Relaxed point defects in CsZn3CdGa3Al2Se9Te3 (P1)

Each is one defect in a periodic cell, named by the atoms that it adds and removes. Nearby atoms may have rearranged, and its site needn't be the most stable one. Unless it was free, the lattice is the bulk crystal's, which may come from another functional.

One Se vacancy (Al6Cd3Cs3Ga9Se26Te9Zn9, charge +2), loosely relaxed in r2SCAN+rVV10:
65
Lattice="-5.4308 4.8465 7.7664 6.2613 -3.6694 7.821 8.8824 12.1461 -7.8346" pbc="T T T"
Ga 7.925 9.05 -4.393
Zn 6.208 14.073 -2.639
Se 8.79 10.27 -2.455
Se 5.379 11.89 -1.816
Al 10.54 8.892 -1.595
Se 4.682 5.291 -1.439
Se 9.576 6.907 -0.721
Ga 6.221 3.817 -0.352
Ga 3.506 12.35 -0.406
Cs 6.259 8.512 -0.259
Cd 2.468 5.323 -0.17
Te 11.686 9.99 0.541
Te 2.772 9.983 0.575
Te 7.85 11.636 1.043
Te 1.621 3.117 1.159
Te 7.253 5.252 1.655
Te 4.472 13.664 1.679
Ga 0.835 10.54 2.308
Ga 9.778 10.495 2.335
Ga 3.562 1.919 2.371
Se 12.587 6.875 2.495
Se -0.117 8.364 2.75
Se 8.893 8.324 2.846
Se 2.654 -0.198 2.921
Al -0.117 3.638 3.045
Al 8.991 3.607 3.034
Al 6.156 12.056 2.978
Se 5.28 9.896 3.484
Se -0.927 1.497 3.56
Se 7.999 1.534 3.582
Ga 5.75 4.971 3.67
Zn 10.683 7.195 4.02
Se 10.578 11.748 4.24
Se 1.646 11.766 4.196
Se 4.304 3.247 4.294
Zn 1.189 7.278 4.356
Zn -1.803 8.79 4.505
Zn 7.224 8.812 4.542
Zn 0.947 0.291 4.625
Se 9.822 4.929 4.832
Se 7.043 13.356 4.793
Se 0.83 4.924 4.861
Zn 3.55 10.426 5.098
Zn 6.215 1.856 5.229
Se -2.837 6.66 5.348
Se 6.122 6.593 5.354
Se 2.669 8.218 5.95
Se 5.409 -0.294 6.039
Al -1.14 5.242 6.244
Al 7.923 5.254 6.262
Se 1.918 1.622 6.424
Se 8.115 10.056 6.415
Se -2.066 3.287 7.134
Se 6.848 3.317 7.118
Ga 3.514 0.185 7.437
Cs 9.682 13.226 7.63
Cs 3.456 4.75 7.704
Cd -0.006 1.995 8.202
Cd 6.196 10.498 8.16
Te 0.049 6.354 8.365
Te 5.152 7.97 8.807
Te 4.488 1.533 9.527
Se 0.937 3.241 10.317
Ga 2.51 1.72 11.25
Zn -0.996 3.447 11.831

One Se vacancy (Al6Cd3Cs3Ga9Se26Te9Zn9, charge -2), relaxed in r2SCAN+rVV10:
65
Lattice="-5.4308 4.8465 7.7664 6.2613 -3.6694 7.821 8.8824 12.1461 -7.8346" pbc="T T T"
Ga 7.893 8.975 -4.382
Zn 6.217 14.009 -2.656
Se 8.814 10.238 -2.483
Se 5.35 11.833 -1.832
Al 10.576 8.866 -1.641
Se 4.415 5.268 -0.968
Se 9.626 6.898 -0.781
Ga 6.241 3.862 -0.406
Ga 3.452 12.241 -0.397
Cs 6.231 8.315 -0.198
Te 11.685 9.974 0.514
Te 2.75 9.883 0.556
Te 7.837 11.576 1.021
Te 1.738 3.338 1.096
Cd 2.628 6.198 1.52
Te 7.377 5.111 1.618
Te 4.448 13.616 1.669
Ga 0.771 10.429 2.296
Ga 9.776 10.447 2.338
Ga 3.585 2.028 2.376
Se 12.579 6.827 2.494
Se 2.681 -0.165 2.861
Se 8.888 8.302 2.867
Al 0.004 3.585 3.006
Al 8.912 3.565 3.003
Ga 4.986 5.569 3.025
Se -0.363 8.459 2.991
Al 6.159 12.033 2.97
Se -0.912 1.461 3.528
Se 5.312 9.898 3.501
Se 7.98 1.483 3.599
Zn 1.612 7.185 3.669
Zn 10.635 7.066 4.021
Se 4.432 3.273 4.198
Se 1.628 11.707 4.19
Se 10.612 11.724 4.206
Zn 0.988 0.271 4.57
Zn 7.188 8.687 4.631
Se 7.079 13.382 4.739
Se 0.797 4.929 4.804
Se 9.809 4.859 4.826
Zn -1.862 9.035 4.828
Zn 3.513 10.312 5.101
Zn 6.232 1.977 5.224
Se 6.13 6.58 5.261
Se -2.858 6.617 5.372
Se 2.563 8.161 5.769
Se 5.42 -0.287 6.02
Al -1.097 5.239 6.212
Al 7.805 5.187 6.173
Se 1.9 1.58 6.417
Se 8.157 10.068 6.412
Se -2.056 3.245 7.09
Se 6.993 3.229 7.151
Ga 3.548 0.19 7.423
Cs 3.583 4.761 7.496
Cs -5.347 4.866 7.71
Cd 6.19 10.429 8.141
Cd -0.018 1.954 8.185
Te 0.074 6.324 8.32
Te 5.162 7.943 8.802
Te 4.533 1.508 9.508
Se 0.96 3.188 10.284
Ga 2.584 1.723 11.252
Zn -0.964 3.519 11.802

One Se vacancy (Al6Cd3Cs3Ga9Se26Te9Zn9, charge +1, atomic moments summing to 0.5 μB), loosely relaxed in r2SCAN+rVV10:
65
Lattice="-5.4308 4.8465 7.7664 6.2613 -3.6694 7.821 8.8824 12.1461 -7.8346" pbc="T T T"
Ga 7.917 9.042 -4.395
Zn 6.203 14.08 -2.636
Se 8.798 10.273 -2.466
Se 5.375 11.905 -1.81
Al 10.548 8.894 -1.606
Se 4.664 5.28 -1.49
Se 9.595 6.917 -0.736
Ga 6.237 3.856 -0.373
Ga 3.491 12.333 -0.393
Cs 6.242 8.522 -0.275
Cd 2.479 5.327 -0.181
Te 11.672 9.978 0.549
Te 2.746 9.977 0.575
Te 7.848 11.637 1.044
Te 1.646 3.115 1.157
Te 7.205 5.334 1.554
Te 4.472 13.662 1.681
Ga 9.764 10.483 2.346
Ga 0.799 10.558 2.289
Ga 3.602 1.946 2.407
Se 12.589 6.875 2.489
Se -0.123 8.364 2.739
Se 2.669 -0.188 2.913
Se 8.889 8.326 2.881
Al -0.105 3.64 3.026
Al 6.154 12.055 2.98
Al 8.808 3.702 3.087
Se 5.286 9.906 3.483
Se -0.926 1.505 3.564
Se 7.967 1.519 3.569
Ga 6.193 4.7 3.871
Zn 10.687 7.176 4.03
Se 1.644 11.763 4.191
Se 10.576 11.753 4.236
Se 4.327 3.239 4.296
Zn 1.195 7.29 4.342
Zn -1.834 8.8 4.466
Zn 0.962 0.295 4.615
Zn 7.194 8.781 4.586
Se 0.824 4.93 4.844
Se 7.053 13.357 4.788
Se 9.849 4.943 4.854
Zn 3.55 10.427 5.089
Zn 6.173 1.819 5.225
Se -2.844 6.657 5.338
Se 6.104 6.645 5.378
Se 2.68 8.218 5.923
Se 5.402 -0.345 6.068
Al -1.133 5.259 6.241
Al 7.884 5.273 6.21
Se 1.911 1.614 6.431
Se 8.122 10.071 6.429
Se -2.064 3.3 7.129
Se 6.855 3.306 7.116
Ga 3.502 0.167 7.439
Cs 3.48 4.779 7.643
Cs 9.676 13.223 7.645
Cd -0.014 1.994 8.201
Cd 6.178 10.455 8.169
Te 0.054 6.376 8.345
Te 5.072 7.996 8.889
Te 4.483 1.529 9.513
Se 0.934 3.24 10.309
Ga 2.512 1.723 11.243
Zn -0.995 3.45 11.834

One Se vacancy (Al6Cd3Cs3Ga9Se26Te9Zn9, charge -1, atomic moments summing to 0.6 μB), relaxed in r2SCAN+rVV10:
65
Lattice="-5.4308 4.8465 7.7664 6.2613 -3.6694 7.821 8.8824 12.1461 -7.8346" pbc="T T T"
Ga 7.895 8.997 -4.388
Zn 6.225 14.027 -2.669
Se 8.806 10.244 -2.479
Se 5.353 11.852 -1.839
Al 10.562 8.862 -1.637
Se 4.422 5.276 -1.032
Se 9.601 6.891 -0.776
Ga 3.463 12.292 -0.421
Cs 6.205 8.366 -0.231
Te 2.702 9.951 0.526
Te 11.678 9.971 0.512
Te 7.838 11.592 1.016
Te 1.744 3.336 1.097
Cd 2.788 6.076 1.5
Te 7.264 5.14 1.644
Te 4.441 13.635 1.659
Ga 0.758 10.476 2.295
Ga 9.769 10.457 2.334
Ga 3.597 2.019 2.375
Se 12.568 6.829 2.484
Se 2.686 -0.157 2.864
Se 8.882 8.304 2.859
Se -0.256 8.418 2.944
Al -0.013 3.573 2.995
Al 8.879 3.59 3.015
Al 6.154 12.045 2.959
Ga 5.005 5.479 3.139
Se -0.91 1.451 3.516
Se 5.283 9.907 3.473
Se 8.01 1.477 3.596
Zn 1.624 7.126 3.791
Zn 10.638 7.087 4.019
Se 4.479 3.257 4.221
Se 1.617 11.725 4.184
Se 10.597 11.719 4.219
Zn 0.984 0.27 4.576
Zn 7.161 8.701 4.586
Se 7.066 13.383 4.74
Se 0.825 4.908 4.796
Se 9.775 4.882 4.827
Zn -1.824 8.963 4.779
Zn 3.505 10.335 5.087
Se 6.067 6.569 5.235
Zn 6.316 1.934 5.286
Se -2.839 6.617 5.353
Se 2.597 8.169 5.811
Se 5.418 -0.289 6.03
Al -1.085 5.246 6.21
Al 7.782 5.194 6.178
Se 1.907 1.583 6.413
Se 8.123 10.06 6.386
Se -2.039 3.256 7.081
Se 7.044 3.228 7.213
Ga 0.781 8.706 7.342
Ga 3.539 0.187 7.429
Cs 3.57 4.734 7.556
Cs -5.358 4.866 7.691
Cd 6.181 10.438 8.133
Cd -0.008 1.961 8.187
Te 0.09 6.327 8.322
Te 5.108 7.962 8.808
Te 4.527 1.501 9.52
Se 0.963 3.197 10.288
Ga 2.562 1.706 11.25
Zn -0.963 3.514 11.802

One Te vacancy (Al6Cd3Cs3Ga9Se27Te8Zn9, charge +2), loosely relaxed in r2SCAN+rVV10:
65
Lattice="-5.4308 4.8465 7.7664 6.2613 -3.6694 7.821 8.8824 12.1461 -7.8346" pbc="T T T"
Ga 7.901 9.016 -4.386
Zn 6.178 14.001 -2.696
Se 8.81 10.266 -2.463
Se 5.37 11.867 -1.829
Al 10.542 8.869 -1.6
Se 4.583 5.222 -1.426
Se 9.58 6.911 -0.708
Ga 6.26 3.924 -0.368
Ga 3.475 12.361 -0.433
Cs 6.223 8.441 -0.18
Cd 2.774 5.967 0.223
Te 2.734 10.01 0.524
Te 11.67 9.96 0.549
Te 7.82 11.609 1.017
Te 7.221 5.213 1.713
Te 4.447 13.677 1.667
Ga 0.814 10.515 2.312
Ga 9.733 10.463 2.326
Se 3.539 6.77 2.523
Se 12.579 6.864 2.509
Ga 4.009 1.685 2.626
Se -0.103 8.345 2.812
Se 2.672 -0.19 2.869
Se 8.864 8.311 2.876
Al 8.932 3.609 3.025
Al 6.142 12.076 2.962
Al -0.491 3.673 3.404
Ga 5.262 5.383 3.409
Se -0.862 1.416 3.468
Se 8.005 1.494 3.543
Se 5.263 9.948 3.483
Zn 10.652 7.138 4.019
Zn 1.627 7.211 4.027
Se 1.639 11.745 4.211
Se 10.595 11.733 4.204
Se 4.349 3.281 4.287
Zn -1.81 8.767 4.506
Zn 7.155 8.802 4.568
Zn 1.007 0.259 4.677
Se 9.778 4.904 4.846
Se 7.055 13.363 4.782
Se 0.82 4.926 4.875
Zn 3.542 10.395 5.132
Zn 6.297 1.863 5.22
Se 6.059 6.627 5.345
Se -2.87 6.646 5.363
Se 5.437 -0.301 6.041
Se 2.662 8.209 5.982
Al 7.831 5.288 6.202
Al -1.157 5.255 6.254
Se 1.954 1.615 6.445
Se 8.122 10.108 6.386
Se -2.055 3.245 7.059
Se 6.849 3.296 7.102
Ga 3.523 0.122 7.425
Cs 3.51 4.783 7.744
Cd -0.019 1.942 8.175
Cd 6.206 10.491 8.151
Te 0.055 6.4 8.309
Te 5.152 7.995 8.834
Te 4.556 1.501 9.51
Se 0.944 3.217 10.272
Ga 2.513 1.724 11.252
Zn -0.948 3.401 11.843
Cs 0.846 1.15 15.452

One Te vacancy (Al6Cd3Cs3Ga9Se27Te8Zn9, charge -2), relaxed in r2SCAN+rVV10:
65
Lattice="-5.4308 4.8465 7.7664 6.2613 -3.6694 7.821 8.8824 12.1461 -7.8346" pbc="T T T"
Ga 7.891 9.083 -4.378
Zn 6.304 14.097 -2.835
Se 8.797 10.367 -2.51
Se 5.371 11.938 -1.877
Al 10.523 8.966 -1.63
Se 4.236 4.987 -0.969
Se 9.57 7.002 -0.715
Ga 3.49 12.391 -0.442
Cs 6.067 8.243 -0.109
Cs 0.164 0.2 -0.007
Te 2.76 10.058 0.546
Te 11.649 10.053 0.513
Te 7.775 11.593 1.019
Cd 2.31 4.419 1.082
Te 7.159 5.084 1.75
Te 4.443 13.712 1.665
Ga 3.567 2.284 2.107
Ga 0.815 10.504 2.336
Ga 9.728 10.472 2.318
Se 3.537 6.589 2.399
Se 12.556 6.905 2.484
Al 0.183 3.828 2.613
Se 2.695 -0.006 2.806
Se 8.847 8.312 2.869
Se -0.05 8.379 2.962
Al 6.139 12.113 2.99
Al 8.892 3.569 3.057
Se -0.817 1.686 3.32
Ga 5.195 5.308 3.522
Se 5.264 9.982 3.545
Se 8.055 1.444 3.613
Zn 4.383 -1.193 4.039
Zn 1.778 7.112 4.018
Zn 10.631 7.131 4.032
Se 10.568 11.724 4.196
Se 1.624 11.802 4.217
Se 4.49 3.185 4.344
Zn 0.982 0.433 4.447
Zn 7.172 8.784 4.607
Se 0.849 4.906 4.71
Zn -1.763 8.821 4.683
Se 9.812 4.9 4.836
Se 7.028 13.47 4.756
Zn 3.496 10.428 5.166
Zn 6.37 1.962 5.335
Se -2.821 6.592 5.374
Se 6.18 6.609 5.377
Se 2.636 8.294 5.984
Se 5.406 -0.26 6.07
Al -1.009 5.212 6.162
Al 7.876 5.152 6.281
Se 1.839 1.633 6.403
Se 8.113 10.153 6.407
Se -2.045 3.241 6.995
Se 7.131 3.187 7.261
Ga 3.504 0.284 7.424
Ga 0.709 8.546 7.428
Cs 3.663 4.754 7.503
Cd 6.156 10.495 8.149
Cd -0.052 1.98 8.203
Te 0.262 6.128 8.28
Te 5.144 7.984 8.859
Te 4.397 1.639 9.494
Se 0.873 3.222 10.325
Ga 2.493 1.735 11.256

One Te vacancy (Al6Cd3Cs3Ga9Se27Te8Zn9, charge +1, atomic moments summing to 0.5 μB), relaxed in r2SCAN+rVV10:
65
Lattice="-5.4308 4.8465 7.7664 6.2613 -3.6694 7.821 8.8824 12.1461 -7.8346" pbc="T T T"
Ga 7.912 9.003 -4.378
Zn 6.209 14.023 -2.703
Se 8.794 10.236 -2.441
Se 5.374 11.871 -1.839
Al 10.565 8.869 -1.607
Se 4.571 5.209 -1.402
Se 9.604 6.915 -0.701
Ga 3.484 12.362 -0.433
Ga 6.205 3.833 -0.339
Cs 6.218 8.416 -0.17
Cd 2.731 5.879 0.262
Te 2.738 10.012 0.522
Te 11.691 9.951 0.547
Te 7.824 11.589 1.022
Te 7.181 5.182 1.726
Te 4.455 13.669 1.668
Ga 0.814 10.496 2.317
Ga 9.752 10.454 2.323
Ga 3.307 2.145 2.44
Se 3.554 6.774 2.526
Se 12.59 6.851 2.512
Se -0.083 8.329 2.834
Se 2.667 -0.137 2.876
Se 8.868 8.304 2.872
Al 8.911 3.604 3.02
Al 6.158 12.083 2.974
Al -0.168 3.623 3.255
Se -0.83 1.428 3.498
Se 8.009 1.48 3.526
Ga 5.233 5.35 3.467
Se 5.275 9.957 3.508
Zn 10.654 7.128 4.017
Zn 1.66 7.191 4.053
Se 1.642 11.732 4.214
Se 10.611 11.726 4.193
Se 4.352 3.28 4.329
Zn -1.811 8.774 4.514
Zn 7.178 8.804 4.582
Zn 1.025 0.201 4.656
Se 9.782 4.898 4.838
Se 7.068 13.418 4.753
Se 0.867 4.929 4.913
Zn 6.259 1.872 5.159
Zn 3.539 10.387 5.155
Se -2.849 6.625 5.335
Se 6.091 6.643 5.357
Se 5.469 -0.305 6.024
Se 2.654 8.213 6.018
Al 7.839 5.268 6.207
Al -1.131 5.259 6.26
Se 1.959 1.567 6.449
Se 8.142 10.129 6.391
Se -2.032 3.236 7.058
Se 6.849 3.28 7.086
Ga 3.569 0.12 7.423
Cs 3.439 4.788 7.752
Cd -0.007 1.926 8.173
Cd 6.217 10.473 8.155
Te -0.158 6.44 8.413
Te 5.15 7.978 8.84
Te 4.636 1.463 9.507
Se 0.995 3.192 10.246
Ga 2.574 1.694 11.227
Zn -0.93 3.506 11.78
Cs 0.906 1.186 15.492

One Te vacancy (Al6Cd3Cs3Ga9Se27Te8Zn9, charge -1, atomic moments summing to 0.5 μB), relaxed in r2SCAN+rVV10:
65
Lattice="-5.4308 4.8465 7.7664 6.2613 -3.6694 7.821 8.8824 12.1461 -7.8346" pbc="T T T"
Ga 7.889 9.075 -4.375
Zn 6.302 14.075 -2.839
Se 8.804 10.353 -2.499
Se 5.375 11.93 -1.876
Al 10.544 8.959 -1.635
Se 4.208 5.038 -0.985
Se 9.583 7.005 -0.714
Ga 3.486 12.39 -0.449
Ga 6.129 3.786 -0.329
Cs 6.078 8.278 -0.123
Te 11.668 10.032 0.515
Te 2.747 10.051 0.542
Te 7.778 11.58 1.012
Cd 2.359 4.523 1.067
Te 4.441 13.7 1.669
Te 7.166 5.13 1.753
Ga 3.466 2.242 2.224
Ga 0.813 10.526 2.338
Ga 9.731 10.464 2.31
Se 3.522 6.648 2.417
Se 12.56 6.906 2.495
Se 2.695 -0.025 2.791
Al 0.219 3.784 2.755
Se 8.845 8.31 2.872
Al 8.897 3.584 3.048
Se -0.064 8.397 2.964
Al 6.137 12.098 2.981
Se -0.758 1.648 3.341
Ga 5.201 5.358 3.51
Se 5.26 9.97 3.547
Se 8.045 1.453 3.577
Zn 10.627 7.129 4.034
Zn 1.763 7.173 4.042
Se 10.593 11.722 4.177
Se 1.621 11.8 4.23
Se 4.446 3.218 4.3
Zn 1.009 0.362 4.498
Zn 7.165 8.777 4.608
Zn -1.787 8.824 4.674
Se 7.042 13.478 4.728
Se 0.881 4.943 4.782
Se 9.8 4.893 4.845
Zn 3.502 10.436 5.172
Zn 6.344 1.929 5.272
Se -2.837 6.586 5.34
Se 6.157 6.596 5.398
Se 5.438 -0.284 6.029
Se 2.622 8.306 6.024
Al -1.051 5.224 6.169
Al 7.865 5.136 6.287
Se 1.896 1.612 6.405
Se 8.117 10.153 6.393
Se -2.028 3.228 6.986
Se 7.055 3.156 7.226
Ga 3.551 0.238 7.412
Cs 3.58 4.772 7.595
Cs -5.312 4.954 7.691
Cd 6.172 10.509 8.148
Cd -0.035 1.941 8.169
Te 0.085 6.255 8.33
Te 5.146 8 8.854
Te 4.503 1.596 9.477
Se 0.939 3.202 10.261
Ga 2.544 1.706 11.212
Zn -0.98 3.614 11.756

One Cd vacancy (Al6Cd2Cs3Ga9Se27Te9Zn9, charge -2), relaxed in r2SCAN+rVV10:
65
Lattice="-5.4308 4.8465 7.7664 6.2613 -3.6694 7.821 8.8824 12.1461 -7.8346" pbc="T T T"
Ga 7.888 8.996 -4.367
Zn 6.228 14.046 -2.675
Se 8.787 10.261 -2.463
Se 5.338 11.886 -1.826
Al 10.543 8.893 -1.603
Se 4.397 5.177 -1.14
Se 9.583 6.934 -0.709
Ga 6.16 3.864 -0.411
Ga 3.439 12.336 -0.419
Cs 6.065 8.267 -0.1
Cs 0.106 0.106 -0.036
Te 2.71 10.01 0.53
Te 11.667 10 0.536
Te 1.747 3.437 1.04
Te 7.805 11.585 1.028
Te 7.188 5.128 1.742
Te 4.429 13.677 1.669
Ga 3.511 2.094 2.299
Se 3.564 6.748 2.337
Ga 0.804 10.461 2.341
Ga 9.748 10.461 2.344
Se 12.558 6.84 2.517
Se 2.674 -0.115 2.877
Se -0.059 8.325 2.921
Se 8.858 8.311 2.881
Al 0.069 3.611 2.954
Al 8.881 3.578 3.048
Al 6.144 12.097 2.985
Ga 5.136 5.417 3.402
Se -0.901 1.51 3.521
Se 5.267 9.978 3.523
Se 8.052 1.443 3.576
Zn 1.835 7.127 3.945
Zn 10.62 7.099 4.044
Se 4.435 3.228 4.232
Se 1.621 11.735 4.238
Se 10.587 11.725 4.217
Zn 0.963 0.292 4.573
Zn 7.149 8.771 4.602
Zn -1.705 8.882 4.661
Se 0.851 4.917 4.817
Se 9.777 4.891 4.847
Se 7.045 13.434 4.762
Zn 3.504 10.35 5.168
Zn 6.342 1.962 5.257
Se -2.826 6.61 5.332
Se 6.126 6.624 5.341
Se 5.418 -0.27 6.014
Se 2.66 8.208 6
Al -1.069 5.249 6.205
Al 7.796 5.16 6.237
Se 1.89 1.582 6.432
Se 8.113 10.133 6.406
Se -2.05 3.269 7.082
Se 6.983 3.225 7.176
Ga 3.553 0.205 7.429
Cs 3.572 4.74 7.589
Cd -0.034 1.959 8.194
Cd 6.171 10.453 8.162
Te 0.066 6.322 8.339
Te 5.144 7.96 8.868
Te 4.526 1.511 9.515
Se 0.953 3.181 10.291
Ga 2.574 1.7 11.244
Zn -0.975 3.559 11.796

One Cd vacancy (Al6Cd2Cs3Ga9Se27Te9Zn9, charge -1, atomic moments summing to 0.6 μB), relaxed in r2SCAN+rVV10:
65
Lattice="-5.4308 4.8465 7.7664 6.2613 -3.6694 7.821 8.8824 12.1461 -7.8346" pbc="T T T"
Ga 7.884 9.015 -4.38
Zn 6.235 14.04 -2.722
Se 8.796 10.287 -2.485
Se 5.344 11.887 -1.845
Al 10.538 8.902 -1.617
Se 4.427 5.175 -1.161
Se 9.577 6.943 -0.716
Ga 3.453 12.358 -0.432
Cs 6.067 8.28 -0.161
Cs 0.1 0.106 -0.057
Te 2.698 10.02 0.503
Te 11.666 9.992 0.531
Te 7.793 11.57 1.012
Te 1.936 3.744 1.183
Te 7.177 5.116 1.718
Te 4.43 13.689 1.663
Se 3.389 6.424 2.313
Ga 0.808 10.467 2.332
Ga 9.738 10.46 2.332
Ga 3.591 2.093 2.361
Se 12.558 6.861 2.505
Se 2.667 -0.081 2.838
Se -0.068 8.325 2.906
Se 8.854 8.306 2.869
Al 8.889 3.574 3.043
Al 0.052 3.689 3.014
Al 6.125 12.08 2.959
Ga 5.185 5.32 3.436
Se -0.852 1.542 3.467
Se 5.247 9.948 3.499
Se 8.053 1.438 3.572
Zn 1.747 7.111 4.006
Zn 10.62 7.1 4.033
Se 1.614 11.749 4.222
Se 10.581 11.716 4.214
Se 4.476 3.184 4.314
Zn 0.983 0.313 4.575
Zn 7.148 8.773 4.577
Zn -1.713 8.878 4.651
Se 7.028 13.433 4.732
Se 9.764 4.892 4.842
Se 0.83 4.927 4.903
Zn 3.506 10.388 5.149
Zn 6.396 1.911 5.304
Se 6.082 6.619 5.32
Se -2.844 6.625 5.361
Se 5.428 -0.299 6.035
Se 2.695 8.211 5.968
Al 7.783 5.162 6.224
Al -1.116 5.248 6.255
Se 1.908 1.592 6.439
Se 8.101 10.123 6.388
Se -2.059 3.236 7.068
Se 6.982 3.233 7.198
Ga 0.752 8.69 7.324
Ga 3.554 0.196 7.439
Cs 3.574 4.74 7.641
Cd -0.033 1.94 8.193
Cd 6.171 10.466 8.156
Te 0.071 6.331 8.36
Te 5.145 7.962 8.858
Te 4.517 1.533 9.532
Se 0.947 3.183 10.289
Ga 2.552 1.702 11.266
Zn -0.982 3.558 11.785

One Zn vacancy (Al6Cd3Cs3Ga9Se27Te9Zn8, charge -2), relaxed in r2SCAN+rVV10:
65
Lattice="-5.4308 4.8465 7.7664 6.2613 -3.6694 7.821 8.8824 12.1461 -7.8346" pbc="T T T"
Ga 7.915 9.017 -4.291
Zn 6.273 14.111 -2.731
Se 8.736 10.239 -2.442
Se 5.361 11.916 -1.831
Al 10.471 8.919 -1.599
Se 4.609 5.266 -1.372
Se 9.605 6.887 -0.7
Ga 6.23 3.834 -0.381
Ga 3.502 12.362 -0.404
Cs 6.254 8.456 -0.2
Cs 3.46 16.941 -0.038
Cd 2.671 5.611 0.395
Te 2.748 10.002 0.519
Te 11.666 10.016 0.528
Te 1.644 3.145 1.102
Te 7.845 11.687 1.055
Te 7.213 5.181 1.707
Te 4.437 13.665 1.702
Ga 0.817 10.447 2.316
Ga 9.782 10.517 2.327
Ga 3.517 1.899 2.406
Se 12.568 6.808 2.505
Se 3.644 6.87 2.493
Se -0.079 8.304 2.861
Se 8.882 8.35 2.87
Se 2.613 -0.146 2.976
Al -0.103 3.536 3.034
Al 8.911 3.586 3.018
Al 6.191 12.135 3.011
Ga 5.229 5.345 3.426
Se 5.31 9.991 3.511
Se -0.895 1.457 3.563
Se 8.031 1.478 3.585
Zn 1.696 7.103 4.016
Zn 10.67 7.178 4.022
Se 4.403 3.247 4.248
Se 1.642 11.694 4.185
Se 10.557 11.769 4.243
Zn -1.778 8.774 4.583
Zn 7.19 8.798 4.582
Se 0.844 4.898 4.808
Se 9.804 4.913 4.805
Se 7.031 13.43 4.826
Zn 3.546 10.383 5.143
Zn 6.243 1.85 5.218
Se 6.132 6.613 5.335
Se -2.832 6.627 5.356
Se 2.677 8.213 5.967
Se 5.408 -0.293 6.062
Al -1.079 5.241 6.21
Al 7.875 5.236 6.205
Se 1.889 1.587 6.337
Se 8.114 10.091 6.43
Se -2.048 3.292 7.099
Se 6.922 3.278 7.099
Ga 3.459 0.268 7.39
Cs 3.461 4.668 7.622
Cd 0.088 2.023 8.11
Cd 6.174 10.427 8.181
Te 0.048 6.37 8.336
Te 5.136 7.908 8.831
Te 4.513 1.508 9.53
Se 0.926 3.212 10.326
Ga 2.539 1.723 11.229
Zn -1.037 3.566 11.803

One Zn vacancy (Al6Cd3Cs3Ga9Se27Te9Zn8, charge -1, atomic moments summing to 0.6 μB), relaxed in r2SCAN+rVV10:
65
Lattice="-5.4308 4.8465 7.7664 6.2613 -3.6694 7.821 8.8824 12.1461 -7.8346" pbc="T T T"
Ga 7.915 9.014 -4.277
Zn 6.205 14.124 -2.687
Se 8.752 10.238 -2.428
Se 5.36 11.927 -1.821
Al 10.477 8.895 -1.606
Se 4.589 5.256 -1.377
Se 9.618 6.878 -0.695
Ga 6.219 3.851 -0.371
Ga 3.496 12.36 -0.396
Cs 6.25 8.44 -0.21
Cd 2.661 5.595 0.396
Te 2.761 9.997 0.525
Te 11.666 10.018 0.526
Te 7.84 11.647 1.039
Te 1.617 3.111 1.112
Te 7.223 5.188 1.704
Te 4.44 13.672 1.716
Ga 0.822 10.445 2.311
Ga 9.777 10.505 2.334
Ga 3.54 1.945 2.414
Se 12.588 6.832 2.522
Se 3.634 6.865 2.487
Se -0.084 8.298 2.846
Se 8.888 8.344 2.871
Al -0.124 3.566 3.029
Al 8.92 3.59 3.014
Al 6.186 12.12 3.003
Se 2.603 -0.065 3.231
Ga 5.245 5.371 3.417
Se 5.307 9.981 3.513
Se 8.039 1.469 3.553
Se -0.87 1.489 3.687
Zn 1.7 7.132 4.013
Zn 10.676 7.174 4.027
Se 4.425 3.265 4.249
Se 1.644 11.689 4.189
Se 10.541 11.781 4.241
Zn -1.776 8.773 4.563
Zn 7.192 8.8 4.585
Se 0.814 4.927 4.797
Se 9.811 4.911 4.807
Se 7.046 13.406 4.821
Zn 3.544 10.373 5.149
Zn 6.289 1.881 5.197
Se -2.859 6.623 5.326
Se 6.139 6.618 5.336
Se 5.453 -0.286 6.039
Se 2.667 8.203 5.986
Se 1.909 1.563 6.242
Al 7.884 5.238 6.207
Al -1.105 5.257 6.208
Se 8.122 10.096 6.43
Se -2.073 3.322 7.148
Se 6.923 3.277 7.104
Ga 3.487 0.217 7.34
Cs 3.471 4.718 7.597
Cs 9.679 13.242 7.751
Cd 0.043 1.954 8.042
Cd 6.195 10.438 8.196
Te 0.031 6.366 8.343
Te 5.146 7.915 8.833
Te 4.486 1.516 9.479
Se 0.914 3.188 10.241
Ga 2.526 1.716 11.206
Zn -0.972 3.501 11.804
